Relaxed structures from a DFT study of self-trapped holes (a peroxide at charge +2) in amorphous In2O3

They can include metastable forms and reference structures, such as a clean host or a free molecule. Learned potentials proposed many of the starting structures, and made any amorphous part.

A periodic cell (72 In and 108 O atoms, charge +2), relaxed in r2SCAN:
180
Lattice="13.4645 0 0 0 13.4645 0 0 0 13.4645" pbc="T T T"
O 0.481 4.376 0.02
O 8.385 1.707 0.242
In 13.376 6.625 0.234
In 7.107 0.028 0.284
In 5.109 3.127 0.347
In 7.885 5.172 0.26
In 0.704 0.478 0.391
In 10.376 1.041 0.462
O 3.018 2.628 0.599
In 10.389 7.781 0.63
In 3.951 13.319 0.648
O 4.225 7.895 0.66
O 5.612 11.931 0.68
O 11.468 5.985 0.829
O 12.502 8.537 0.768
In 8.834 10.666 0.758
In 3.247 6.012 0.878
In 6.369 7.79 0.937
O 2.058 12.496 1.023
O 11.42 2.916 1.132
O 12.233 0.323 1.166
O 8.5 7.005 1.343
O 9.842 12.53 1.281
O 5.999 5.671 1.373
O 3.042 3.7 1.668
O 13.075 11.007 1.7
O 10.152 9.507 1.829
O 2.016 9.219 1.868
O 1.238 5.975 1.999
In 0.931 3.882 2.065
O 8.81 4.403 2.119
O 0.857 1.764 2.174
O 7.2 0.49 2.344
O 5.96 3.034 2.256
In 10.962 4.623 2.267
O 3.997 0.741 2.526
In 8.113 2.498 2.471
In 11.658 12.248 2.501
In 1.686 11.192 2.621
O 5.873 8.929 2.673
In 5.904 11.037 2.655
O 9.95 1.393 2.828
In 12.598 9.177 2.781
O 7.979 11.074 2.759
In 12.178 1.762 2.896
In 3.84 8.726 2.899
O 3.742 6.418 3.007
O 3.824 10.934 3.145
In 5.357 4.985 3.204
In 8.837 13.017 3.27
O 12.687 3.792 3.393
In 8.552 6.335 3.361
In 2.335 1.266 3.697
In 5.641 1.253 3.698
O 12.507 0.05 3.945
O 10.498 5.835 3.878
In 1.826 6.804 3.852
In 9.339 9.784 3.933
O 0.043 7.784 4.096
O 10.382 11.685 4.062
O 1.914 12.735 4.132
O 0.216 10.668 4.249
O 11.176 8.925 4.297
O 5.892 12.493 4.277
O 6.949 5.663 4.442
O 8.235 8.118 4.369
O 7.341 2.272 4.511
O 1.824 3.075 4.55
O 2.722 8.635 4.753
O 4.889 3.936 4.932
In 3.848 12.198 4.873
In 11.657 7.098 5.111
O 4.15 0.877 5.227
In 0.065 3.829 5.431
In 0.123 12.542 5.425
O 8.544 13.207 5.394
O 1.635 5.519 5.484
O 5.649 9.995 5.58
In 6.88 4.054 5.766
In 6.769 8.222 5.763
In 0.68 9.324 5.75
In 6.903 11.689 5.932
In 3.136 4.055 5.964
O 8.613 10.547 6.041
O 11.977 2.667 6.229
O 12.466 5.432 6.183
In 10.237 12.136 6.161
In 8.41 1.56 6.352
O 8.918 3.56 6.367
O 1.203 0.542 6.519
O 5.034 7.341 6.53
In 3.91 9.187 6.572
In 10.729 4.371 6.703
O 10.085 6.556 6.733
O 12.878 7.973 6.758
O 3.442 11.506 6.778
O 11.982 13.098 6.836
In 4.798 1.121 7.206
O 6.551 2.308 7.158
O 0.564 11.052 7.228
In 1.229 6.54 7.281
O 1.979 8.546 7.325
O 3.646 2.784 7.473
In 13.095 1.465 7.605
O 6.904 5.175 7.635
O 10.826 10.726 7.55
O 6.189 12.756 7.608
O 7.694 8.354 7.667
O 3.01 5.436 7.827
O 0.784 3.401 7.961
In 1.969 12.709 7.988
O 8.996 0.598 8.108
In 8.504 6.529 8.091
In 4.997 6.109 8.211
In 11.637 7.095 8.189
In 9.08 9.834 8.152
O 4.631 9.646 8.509
In 12.319 11.709 8.589
O 10.992 5.041 8.742
O 3.795 0.163 8.801
In 4.662 11.65 8.776
In 6.835 3.361 8.96
O 0.041 6.379 8.98
In 1.284 9.624 9.031
In 2.812 3.668 9.126
O 0.294 13.349 9.139
O 10.293 8.306 9.23
O 12.093 2.142 9.393
In 12.957 4.231 9.414
In 7.416 13.199 9.41
O 5.104 4.343 9.586
O 2.458 11.303 9.585
O 8.531 11.315 9.568
In 10.165 1.385 9.671
O 12.845 9.978 9.786
O 8.808 3.193 9.856
O 6.403 1.609 10.111
O 8.347 6.22 10.113
O 5.025 6.908 10.112
O 11.212 12.879 10.069
O 2.354 8.263 10.197
In 4.425 8.825 10.385
O 1.457 4.651 10.563
O 5.702 12.334 10.567
In 9.926 4.944 10.67
O 3.221 2.479 10.799
O 6.489 9.334 10.774
In 12.846 0.567 10.938
In 4.545 0.849 10.864
In 1.141 6.746 10.852
O 8.737 0.491 10.994
In 11.442 8.784 10.959
O 11.925 4.593 11.193
In 9.676 11.973 11.196
In 5.423 5.371 11.436
In 7.882 7.955 11.357
In 2.153 11.664 11.634
O 12.814 7.387 11.692
In 8.052 2.471 11.753
O 11.138 1.553 12.005
O 3.971 10.172 12.036
O 9.831 7.905 12.093
O 3.183 13.338 12.143
In 2.059 3.456 12.235
O 10.924 10.547 12.212
In 6.108 10.82 12.195
O 0.466 1.915 12.286
O 1.153 10.002 12.348
O 0.16 12.531 12.258
O 6.558 3.816 12.461
O 9.264 4.19 12.492
O 6.781 6.635 12.526
In 12.224 3.304 12.715
O 8.033 11.911 12.662
O 3.906 4.75 12.771
O 1.876 6.961 12.907
O 5.429 1.134 13.058
In 12.831 10.629 13.112
In 2.632 8.952 13.287
O 7.307 9.419 13.431

A periodic cell (72 In and 108 O atoms, charge +2), relaxed in HSE06:
180
Lattice="13.4645 0 0 0 13.4645 0 0 0 13.4645" pbc="T T T"
O 7.244 9.45 0.014
O 8.377 1.689 0.227
In 13.354 6.65 0.218
In 7.091 0.03 0.289
In 7.872 5.176 0.26
In 0.68 0.481 0.386
In 5.105 3.121 0.353
In 10.36 1.039 0.472
O 3.013 2.668 0.605
In 10.375 7.802 0.626
O 4.208 7.87 0.649
In 3.949 13.319 0.647
O 5.602 11.945 0.698
O 11.459 6.012 0.81
O 12.492 8.55 0.783
In 8.773 10.678 0.792
In 3.211 6.016 0.88
In 6.342 7.79 0.932
O 11.419 2.922 1.116
O 2.051 12.55 1.058
O 12.219 0.321 1.166
O 8.498 7.004 1.331
O 9.832 12.529 1.295
O 6.028 5.693 1.395
O 2.994 3.707 1.652
O 13.066 11.012 1.716
O 10.1 9.512 1.812
O 2.042 9.263 1.861
In 0.886 3.892 2.007
O 1.216 5.972 2.003
O 8.812 4.388 2.092
O 0.839 1.784 2.155
In 10.943 4.637 2.223
O 7.205 0.502 2.344
O 5.946 3.046 2.259
O 4.002 0.767 2.515
In 8.099 2.507 2.483
In 11.645 12.25 2.499
In 1.696 11.217 2.629
O 5.829 8.945 2.655
In 5.881 11.038 2.663
O 9.94 1.397 2.814
In 12.633 9.177 2.787
O 7.956 11.086 2.786
In 12.164 1.756 2.873
In 3.818 8.73 2.916
O 3.725 6.413 2.994
In 5.362 4.999 3.207
O 3.811 10.945 3.188
In 8.547 6.357 3.342
In 8.834 13.022 3.269
O 12.669 3.781 3.355
In 2.329 1.283 3.643
In 5.644 1.237 3.694
O 10.501 5.886 3.803
O 12.499 0.052 3.93
In 1.826 6.775 3.865
In 9.341 9.776 3.921
O 0.064 7.791 4.091
O 10.373 11.677 4.052
O 1.914 12.772 4.129
O 11.18 8.912 4.259
O 0.252 10.672 4.264
O 5.883 12.489 4.283
O 6.992 5.603 4.404
O 8.213 8.129 4.372
O 7.324 2.263 4.511
O 1.818 3.033 4.593
O 2.738 8.597 4.768
In 3.836 12.225 4.889
O 4.888 4.005 4.959
In 11.663 7.091 5.084
O 4.174 0.885 5.232
In 0.046 3.831 5.36
In 0.125 12.56 5.418
O 8.566 13.216 5.392
O 1.63 5.499 5.5
O 5.658 10.012 5.623
In 6.89 4.049 5.764
In 6.807 8.29 5.818
In 0.687 9.318 5.758
In 6.91 11.707 5.931
In 3.132 4.026 5.97
O 8.604 10.556 6.047
O 12.43 5.403 6.106
In 10.248 12.125 6.138
O 12.035 2.674 6.261
O 8.941 3.533 6.344
In 8.394 1.553 6.358
O 1.196 0.516 6.549
O 5.092 7.37 6.585
In 3.925 9.181 6.585
In 10.743 4.342 6.717
O 10.098 6.531 6.742
O 12.897 7.934 6.734
O 3.443 11.512 6.778
O 11.984 13.087 6.819
In 4.795 1.122 7.209
O 6.548 2.309 7.159
O 0.569 11.041 7.225
In 1.269 6.543 7.29
O 1.988 8.547 7.325
O 3.661 2.788 7.489
O 10.827 10.746 7.542
In 13.115 1.46 7.631
O 6.922 5.162 7.636
O 6.193 12.755 7.61
O 7.755 8.361 7.689
O 3.025 5.42 7.826
In 1.964 12.692 7.994
O 8.96 0.609 8.118
O 0.809 3.342 8.079
In 8.511 6.515 8.072
In 5.007 6.084 8.219
In 11.655 7.076 8.173
In 9.115 9.844 8.172
O 4.608 9.662 8.526
In 12.327 11.706 8.579
O 11.023 5.016 8.733
O 3.798 0.156 8.795
In 4.667 11.659 8.767
In 6.827 3.336 8.963
O 0.055 6.357 8.959
In 1.298 9.628 9.026
In 2.785 3.649 9.128
O 0.287 13.335 9.146
O 10.364 8.323 9.213
O 12.066 2.115 9.398
In 12.963 4.22 9.437
In 7.413 13.187 9.422
O 5.139 4.346 9.601
O 2.45 11.307 9.587
O 8.546 11.311 9.582
In 10.154 1.355 9.659
O 12.87 9.986 9.767
O 8.79 3.175 9.858
O 6.393 1.591 10.118
O 8.421 6.245 10.093
O 5.001 6.892 10.113
O 11.205 12.869 10.062
O 2.347 8.266 10.198
In 4.433 8.812 10.381
O 1.474 4.674 10.585
In 9.925 4.9 10.647
O 5.708 12.317 10.557
O 3.227 2.483 10.803
In 1.14 6.754 10.85
O 6.496 9.304 10.799
In 12.83 0.548 10.936
In 4.538 0.843 10.859
O 8.739 0.487 10.991
In 11.461 8.806 10.95
O 11.906 4.551 11.19
In 9.681 11.971 11.204
In 7.893 7.929 11.346
In 5.409 5.368 11.449
In 2.152 11.662 11.622
O 12.813 7.393 11.677
In 8.042 2.473 11.758
O 11.151 1.52 12.031
O 3.981 10.147 12.027
O 9.818 8.008 12.104
O 3.216 13.299 12.138
In 2.063 3.459 12.23
O 10.989 10.58 12.168
In 6.104 10.807 12.192
O 0.473 1.907 12.278
O 0.174 12.54 12.261
O 1.171 10.031 12.389
O 6.542 3.809 12.473
O 9.226 4.201 12.468
O 6.784 6.628 12.514
In 12.234 3.269 12.702
O 8.027 11.913 12.675
O 3.907 4.762 12.792
O 1.849 6.979 12.917
O 5.417 1.133 13.073
In 12.843 10.645 13.128
In 2.643 8.953 13.288
O 0.467 4.38 13.454

A periodic cell (72 In and 108 O atoms, charge +1, net moment 1 μB), relaxed in r2SCAN:
180
Lattice="13.4645 0 0 0 13.4645 0 0 0 13.4645" pbc="T T T"
O 0.565 4.319 0.09
O 8.401 1.686 0.241
O 2.843 1.92 0.161
In 7.105 0.027 0.266
In 0.836 0.561 0.318
In 7.767 5.121 0.318
In 13.417 6.617 0.287
In 10.401 1.038 0.435
In 4.834 3.042 0.516
In 10.396 7.716 0.624
O 4.249 7.895 0.622
O 5.614 11.922 0.644
In 3.941 13.312 0.619
In 8.905 10.643 0.725
O 11.493 5.926 0.76
O 12.492 8.504 0.804
In 3.3 6.031 0.917
In 6.379 7.804 0.947
O 2.063 12.462 0.993
O 12.332 0.387 1.111
O 11.381 2.925 1.118
O 9.931 12.51 1.235
O 8.499 6.978 1.328
O 5.996 5.742 1.459
O 13.059 11.004 1.695
O 10.157 9.444 1.847
O 3.425 4.097 1.923
O 2.051 9.226 1.887
O 1.262 6.025 2.019
In 1.265 3.905 2.131
O 8.833 4.392 2.142
O 0.997 1.809 2.155
O 7.217 0.44 2.338
O 6.029 3.004 2.267
In 10.995 4.643 2.268
In 8.14 2.474 2.445
O 4.018 0.847 2.471
In 11.719 12.335 2.483
O 5.903 9 2.64
In 5.94 11.091 2.615
In 1.677 11.189 2.61
O 8.022 11.082 2.717
O 9.987 1.365 2.789
In 12.29 1.825 2.798
In 12.499 9.211 2.793
In 3.878 8.79 2.943
O 3.771 6.634 3.13
O 3.851 10.982 3.108
In 5.193 4.934 3.184
O 12.78 3.839 3.311
In 8.493 6.295 3.344
In 8.882 13.015 3.252
In 5.671 1.253 3.684
In 2.384 1.245 3.753
O 10.491 5.895 3.835
O 12.578 0.138 3.908
In 1.817 6.91 3.851
In 9.307 9.771 3.919
O 10.428 11.69 4.02
O 0.006 7.833 4.102
O 1.941 12.714 4.135
O 0.172 10.709 4.246
O 5.91 12.486 4.278
O 6.872 5.658 4.427
O 8.204 8.094 4.356
O 11.146 8.973 4.373
O 7.378 2.246 4.517
O 1.832 3.093 4.524
O 2.672 8.781 4.79
In 3.872 12.144 4.885
O 4.876 3.887 4.953
In 11.625 7.118 5.125
O 4.156 0.841 5.204
In 0.043 3.869 5.353
In 0.124 12.566 5.406
O 8.57 13.193 5.393
O 1.617 5.555 5.454
O 5.631 9.982 5.596
In 6.874 4.047 5.735
In 6.727 8.176 5.742
In 0.649 9.353 5.753
In 6.913 11.672 5.931
In 3.12 4.095 5.956
O 8.624 10.534 6.008
In 10.259 12.097 6.114
O 11.986 2.692 6.192
O 12.454 5.443 6.179
In 8.409 1.548 6.357
O 8.909 3.561 6.397
O 1.202 0.556 6.507
O 4.998 7.333 6.568
In 3.88 9.183 6.603
In 10.728 4.363 6.731
O 10.071 6.545 6.742
O 12.848 7.986 6.771
O 3.434 11.503 6.794
O 11.976 13.101 6.801
O 6.533 2.301 7.146
In 4.779 1.125 7.188
O 0.548 11.058 7.232
In 1.179 6.535 7.272
O 1.943 8.531 7.342
O 3.591 2.767 7.436
O 10.817 10.729 7.549
In 13.075 1.484 7.583
O 6.879 5.175 7.624
O 7.687 8.352 7.635
O 6.186 12.744 7.598
O 2.975 5.426 7.816
O 0.751 3.399 7.985
In 1.956 12.718 7.986
O 8.966 0.647 8.149
In 8.477 6.524 8.088
In 9.073 9.824 8.147
In 4.966 6.085 8.245
In 11.612 7.097 8.206
O 4.612 9.633 8.533
In 12.301 11.724 8.583
O 3.796 0.157 8.786
O 10.962 5.042 8.765
In 4.656 11.643 8.779
In 6.834 3.36 8.937
O 0.012 6.381 8.988
In 1.251 9.62 9.027
In 2.74 3.644 9.085
O 0.265 13.364 9.111
O 10.288 8.325 9.239
O 12.045 2.152 9.356
In 12.919 4.23 9.44
In 7.408 13.202 9.405
O 5.096 4.311 9.587
O 2.434 11.299 9.565
O 8.52 11.306 9.558
In 10.123 1.424 9.742
O 12.825 10.004 9.807
O 8.759 3.203 9.898
O 6.39 1.624 10.122
O 8.332 6.234 10.109
O 11.187 12.88 10.07
O 4.915 6.844 10.166
O 2.32 8.278 10.211
In 4.402 8.791 10.403
O 1.415 4.654 10.55
O 5.714 12.324 10.553
O 3.159 2.437 10.723
In 9.879 4.942 10.713
O 6.466 9.295 10.776
In 12.815 0.572 10.917
In 4.541 0.864 10.855
In 1.13 6.746 10.869
O 8.69 0.482 11.021
In 11.439 8.78 10.98
O 11.882 4.591 11.221
In 9.654 11.974 11.191
In 7.856 7.924 11.409
In 5.35 5.283 11.484
In 2.137 11.62 11.616
O 12.811 7.387 11.717
In 7.915 2.485 11.79
O 11.11 1.581 11.975
O 3.959 10.163 12.032
O 9.83 7.889 12.093
O 3.228 13.258 12.077
O 0.396 1.945 12.185
In 2.029 3.428 12.193
O 10.902 10.551 12.239
In 6.114 10.804 12.181
O 0.185 12.551 12.232
O 1.132 9.985 12.371
O 9.133 4.198 12.498
O 6.721 6.59 12.528
O 6.404 3.756 12.614
O 8.04 11.89 12.671
In 12.254 3.33 12.75
O 3.783 4.647 12.767
O 1.889 6.957 12.915
O 5.435 1.126 13.054
In 12.826 10.679 13.106
In 2.63 8.947 13.306
O 7.358 9.388 13.392

A periodic cell (72 In and 108 O atoms, charge +1, net moment 1 μB), relaxed in HSE06:
180
Lattice="13.4645 0 0 0 13.4645 0 0 0 13.4645" pbc="T T T"
O 0.559 4.307 0.068
O 8.39 1.672 0.227
O 2.851 1.949 0.156
In 7.088 0.033 0.273
In 0.812 0.552 0.312
In 7.769 5.127 0.313
In 13.39 6.64 0.285
In 10.383 1.038 0.448
In 4.852 3.07 0.516
O 4.243 7.837 0.546
In 10.379 7.741 0.628
In 3.941 13.318 0.62
O 5.605 11.937 0.663
O 11.478 5.954 0.755
O 12.478 8.512 0.829
In 8.833 10.655 0.765
In 3.27 6.026 0.911
In 6.344 7.796 0.934
O 2.06 12.505 1.023
O 12.319 0.38 1.11
O 11.385 2.925 1.102
O 8.49 6.977 1.32
O 9.916 12.508 1.25
O 6.003 5.739 1.456
O 13.053 11.009 1.707
O 10.103 9.455 1.832
O 3.409 4.105 1.909
O 2.093 9.266 1.876
O 1.237 6.013 2.024
O 0.995 1.822 2.131
In 1.245 3.907 2.084
O 8.836 4.377 2.114
In 10.982 4.647 2.234
O 7.223 0.449 2.339
O 6.017 3.001 2.275
O 4.021 0.842 2.474
In 8.126 2.482 2.458
In 11.701 12.332 2.478
O 5.841 9.014 2.603
In 5.91 11.091 2.624
In 1.687 11.211 2.616
O 9.972 1.368 2.775
In 12.287 1.815 2.776
In 12.529 9.213 2.802
O 7.992 11.091 2.75
In 3.85 8.796 2.99
O 3.748 6.643 3.11
In 5.193 4.944 3.177
O 3.835 10.987 3.164
O 12.767 3.82 3.28
In 8.492 6.31 3.328
In 8.878 13.018 3.252
In 5.673 1.235 3.675
In 2.385 1.259 3.714
O 10.49 5.929 3.775
O 12.566 0.132 3.89
In 1.81 6.872 3.863
In 9.304 9.762 3.913
O 10.416 11.681 4.012
O 0.026 7.838 4.095
O 1.937 12.748 4.133
O 11.143 8.95 4.334
O 0.207 10.707 4.258
O 5.899 12.483 4.287
O 6.912 5.584 4.372
O 8.172 8.102 4.356
O 7.356 2.233 4.522
O 1.82 3.068 4.547
O 2.68 8.74 4.824
In 3.857 12.179 4.902
O 4.865 3.963 4.974
In 11.633 7.106 5.097
O 4.169 0.858 5.205
In 0.022 3.863 5.303
In 0.123 12.579 5.396
O 8.588 13.201 5.392
O 1.607 5.54 5.476
O 5.64 10.002 5.638
In 6.877 4.042 5.73
In 6.769 8.255 5.808
In 0.663 9.347 5.763
In 6.919 11.693 5.93
In 3.107 4.07 5.96
O 8.612 10.539 6.01
O 12.41 5.412 6.102
In 10.266 12.089 6.094
O 12.027 2.692 6.22
In 8.39 1.542 6.362
O 8.924 3.535 6.372
O 1.191 0.532 6.532
O 5.058 7.367 6.62
In 3.895 9.182 6.623
In 10.733 4.337 6.735
O 12.872 7.945 6.743
O 10.081 6.528 6.752
O 3.436 11.512 6.796
O 11.977 13.086 6.782
O 6.525 2.303 7.148
In 4.771 1.13 7.189
O 0.554 11.049 7.226
In 1.222 6.545 7.288
O 3.597 2.771 7.447
O 1.954 8.537 7.359
O 10.816 10.748 7.54
In 13.084 1.473 7.601
O 6.901 5.163 7.623
O 6.191 12.744 7.6
O 7.748 8.36 7.668
O 2.993 5.413 7.817
In 1.95 12.703 7.99
O 0.76 3.354 8.065
In 8.487 6.509 8.077
O 8.93 0.656 8.157
In 4.982 6.064 8.249
In 11.629 7.08 8.186
In 9.11 9.834 8.173
O 4.589 9.655 8.554
In 12.31 11.718 8.572
O 3.797 0.155 8.779
O 10.99 5.018 8.752
In 4.66 11.656 8.773
In 6.832 3.335 8.941
O 0.021 6.365 8.968
In 1.27 9.626 9.038
In 2.718 3.63 9.084
O 0.257 13.351 9.113
O 10.361 8.342 9.226
O 12.024 2.127 9.36
In 7.406 13.19 9.42
In 12.921 4.219 9.45
O 5.141 4.319 9.599
O 2.428 11.309 9.572
O 8.539 11.303 9.574
In 10.116 1.392 9.729
O 12.85 10.009 9.787
O 8.748 3.182 9.897
O 6.383 1.611 10.139
O 8.413 6.26 10.097
O 11.184 12.871 10.061
O 4.911 6.837 10.159
O 2.316 8.278 10.226
In 4.415 8.78 10.403
O 5.719 12.311 10.545
O 1.42 4.677 10.554
O 3.164 2.448 10.724
In 9.883 4.896 10.689
O 6.476 9.273 10.798
In 12.806 0.555 10.914
In 4.531 0.863 10.855
In 1.118 6.756 10.871
O 8.697 0.474 11.014
In 11.456 8.803 10.975
O 11.87 4.546 11.216
In 9.663 11.975 11.203
In 7.869 7.909 11.403
In 5.346 5.289 11.489
In 2.159 11.622 11.615
O 12.803 7.395 11.708
In 7.91 2.486 11.793
O 11.125 1.546 11.999
O 3.972 10.146 12.024
O 9.815 8 12.114
O 3.249 13.244 12.084
O 0.41 1.93 12.176
In 2.026 3.447 12.174
O 10.975 10.587 12.191
In 6.11 10.794 12.181
O 0.203 12.559 12.232
O 1.157 10.017 12.412
O 9.107 4.203 12.472
O 6.737 6.582 12.513
O 6.403 3.761 12.615
In 12.265 3.29 12.737
O 8.033 11.894 12.685
O 3.782 4.651 12.761
O 1.85 6.964 12.929
O 5.422 1.137 13.076
In 12.846 10.707 13.114
In 2.644 8.938 13.303
O 7.297 9.414 13.435
